Relaxed structures from a DFT study of gaseous SiF2(NCO); name: difluoro(isocyanato)silicon

They can include metastable forms and fragments. An ion may have rearranged or come apart. Learned potentials proposed many of the starting structures.

The neutral form of SiF2(NCO) (1 C, 2 F, 1 N, 1 O and 1 Si atoms, doublet), relaxed in ωB97X-D3(BJ):
6
pbc="F F F"
Si -0.289 -1.127 -0.253
F 0.412 -1.543 -1.619
F -1.86 -1.241 -0.479
O 1.065 2.105 1.492
C 0.59 1.3 0.804
N 0.082 0.505 0.055

The cation of SiF2(NCO) (1 C, 2 F, 1 N, 1 O and 1 Si atoms, charge +1, singlet), relaxed in ωB97X-D3(BJ):
6
pbc="F F F"
Si -0.902 -0.226 -0.613
F -2.069 -1.077 -0.1
F -1.068 0.299 -2.044
O 2.291 0.578 1.557
C 1.371 0.341 0.936
N 0.377 0.085 0.265

The anion of SiF2(NCO) (1 C, 2 F, 1 N, 1 O and 1 Si atoms, charge -1, singlet), relaxed in ωB97X-D3(BJ):
6
pbc="F F F"
Si -0.206 -1.363 0.105
F 0.539 -1.712 -1.345
F -1.769 -1.28 -0.469
O 0.85 2.448 1.103
C 0.481 1.443 0.58
N 0.106 0.463 0.026
